Relaxed surfaces of Cd5Pt2 (Ibam)

Miller indices refer to the conventional cell with roughly a = 7.0 Å, b = 13.2 Å, c = 5.7 Å. A slab's termination, or an adsorbate's site, needn't be the most stable one. Unless it was free, the lattice is the bulk crystal's, which may come from another functional.

A (121) slab (30 Cd and 12 Pt atoms), relaxed in r2SCAN:
42
Lattice="8.1138 0 0 0.9604 8.9989 0 0 0 25.4364" pbc="T T F"
Cd 8.154 7.337 7.437
Cd 2.017 0.424 8.027
Cd 5.011 0.425 8.003
Cd 6.738 2.919 8.056
Cd 2.852 5.088 8.225
Pt 8.253 5.114 8.927
Pt 7.594 0.511 9.087
Pt 3.982 2.746 9.108
Pt 4.436 7.41 9.13
Cd 1.197 2.655 9.678
Cd 5.582 4.97 9.671
Cd 1.846 7.128 9.997
Cd 6.973 7.545 10.335
Cd 3.214 0.758 10.894
Cd 5.988 2.145 10.976
Cd 3.137 4.182 11.487
Cd 8.182 4.566 11.626
Cd 4.558 6.795 11.827
Cd 8.032 0.092 11.896
Pt 5.243 0.052 12.702
Pt 1.472 2.283 12.657
Pt 1.85 6.56 12.734
Pt 5.621 4.329 12.779
Cd 7.175 6.52 13.54
Cd 3.496 8.817 13.609
Cd 7.025 2.047 13.81
Cd 3.957 2.43 13.95
Cd 1.106 4.467 14.46
Cd 3.879 5.855 14.542
Cd 1.081 8.067 15.102
Cd 6.208 8.483 15.439
Cd 1.512 1.643 15.765
Cd 5.896 3.958 15.758
Pt 3.111 3.867 16.329
Pt 7.614 6.101 16.349
Pt 3.618 8.201 16.306
Pt 6.954 1.499 16.509
Cd 4.241 1.525 17.212
Cd 8.469 3.694 17.381
Cd 2.083 6.187 17.433
Cd 5.077 6.188 17.409
Cd 8.013 8.274 17.999

A (121) slab with H added as an adsorbate (30 Cd, 1 H and 12 Pt atoms), relaxed in r2SCAN with the first 23 atoms held:
43
Lattice="8.1138 0 0 0.9604 8.9989 0 0 0 25.4364" pbc="T T F"
Cd 8.154 7.337 6.187
Cd 2.017 0.424 6.777
Cd 5.011 0.425 6.753
Cd 6.738 2.919 6.806
Cd 2.852 5.088 6.975
Pt 8.253 5.114 7.677
Pt 7.594 0.511 7.837
Pt 3.982 2.746 7.858
Pt 4.436 7.41 7.88
Cd 1.197 2.655 8.428
Cd 5.582 4.97 8.421
Cd 1.846 7.128 8.747
Cd 6.973 7.545 9.085
Cd 3.214 0.758 9.644
Cd 5.988 2.145 9.726
Cd 3.137 4.182 10.237
Cd 8.182 4.566 10.376
Cd 8.032 0.092 10.646
Cd 4.558 6.795 10.577
Pt 1.472 2.283 11.407
Pt 5.243 0.052 11.452
Pt 5.621 4.329 11.529
Pt 1.85 6.56 11.484
Cd 7.115 6.505 12.317
Cd 3.546 8.8 12.387
Cd 6.989 2.035 12.655
Cd 3.983 2.415 12.656
Cd 1.093 4.492 13.177
Cd 3.883 5.885 13.321
Cd 1.058 8.08 13.658
Cd 6.232 8.536 14.252
Cd 1.4 1.667 14.391
Cd 5.884 4.056 14.57
Pt 3.089 3.791 14.95
Pt 7.731 6.198 15.108
Pt 3.522 8.257 15.136
Pt 6.876 1.599 15.447
Cd 4.109 1.506 15.978
Cd 8.488 3.756 16.125
Cd 2.265 6.027 16.191
Cd 5.253 6.442 16.187
Cd 9.007 8.438 16.516
H 6.811 1.2 17.035

A (121) slab with CO added as an adsorbate (1 C, 30 Cd, 1 O and 12 Pt atoms), relaxed in r2SCAN with the first 23 atoms held:
44
Lattice="8.1138 0 0 0.9604 8.9989 0 0 0 25.4364" pbc="T T F"
Cd 8.154 7.337 6.187
Cd 2.017 0.424 6.777
Cd 5.011 0.425 6.753
Cd 6.738 2.919 6.806
Cd 2.852 5.088 6.975
Pt 8.253 5.114 7.677
Pt 7.594 0.511 7.837
Pt 3.982 2.746 7.858
Pt 4.436 7.41 7.88
Cd 1.197 2.655 8.428
Cd 5.582 4.97 8.421
Cd 1.846 7.128 8.747
Cd 6.973 7.545 9.085
Cd 3.214 0.758 9.644
Cd 5.988 2.145 9.726
Cd 3.137 4.182 10.237
Cd 8.182 4.566 10.376
Cd 8.032 0.092 10.646
Cd 4.558 6.795 10.577
Pt 1.472 2.283 11.407
Pt 5.243 0.052 11.452
Pt 5.621 4.329 11.529
Pt 1.85 6.56 11.484
Cd 7.084 6.517 12.329
Cd 3.558 8.82 12.385
Cd 3.987 2.415 12.639
Cd 6.968 2.013 12.753
Cd 1.062 4.496 13.149
Cd 3.887 5.909 13.318
Cd 1.079 8.068 13.61
Cd 6.289 8.62 14.266
Cd 1.334 1.67 14.404
Cd 5.867 4.129 14.587
Pt 3.069 3.792 14.893
Pt 7.762 6.244 15.101
Pt 3.527 8.259 15.115
Pt 6.814 1.712 15.681
Cd 3.966 1.502 15.953
Cd 0.443 3.844 16.107
Cd 2.351 6.022 16.191
Cd 5.325 6.554 16.219
Cd 0.951 8.425 16.433
C 6.596 1.766 17.539
O 6.458 1.883 18.68

A (121) slab (30 Cd and 12 Pt atoms), relaxed in r2SCAN with the first 23 atoms held:
42
Lattice="8.1138 0 0 0.9604 8.9989 0 0 0 25.4364" pbc="T T F"
Cd 8.154 7.337 6.187
Cd 2.017 0.424 6.777
Cd 5.011 0.425 6.753
Cd 6.738 2.919 6.806
Cd 2.852 5.088 6.975
Pt 8.253 5.114 7.677
Pt 7.594 0.511 7.837
Pt 3.982 2.746 7.858
Pt 4.436 7.41 7.88
Cd 1.197 2.655 8.428
Cd 5.582 4.97 8.421
Cd 1.846 7.128 8.747
Cd 6.973 7.545 9.085
Cd 3.214 0.758 9.644
Cd 5.988 2.145 9.726
Cd 3.137 4.182 10.237
Cd 8.182 4.566 10.376
Cd 8.032 0.092 10.646
Cd 4.558 6.795 10.577
Pt 1.472 2.283 11.407
Pt 5.243 0.052 11.452
Pt 5.621 4.329 11.529
Pt 1.85 6.56 11.484
Cd 7.119 6.507 12.315
Cd 3.536 8.799 12.393
Cd 7.009 2.076 12.542
Cd 3.983 2.415 12.673
Cd 1.097 4.495 13.192
Cd 3.868 5.894 13.319
Cd 1.026 8.114 13.658
Cd 6.197 8.503 14.261
Cd 1.444 1.68 14.402
Cd 5.882 4.068 14.547
Pt 3.103 3.815 14.979
Pt 7.706 6.194 15.118
Pt 3.506 8.25 15.148
Pt 6.885 1.576 15.226
Cd 4.176 1.519 15.971
Cd 8.446 3.719 16.116
Cd 2.201 6.044 16.204
Cd 5.197 6.39 16.194
Cd 8.958 8.518 16.517
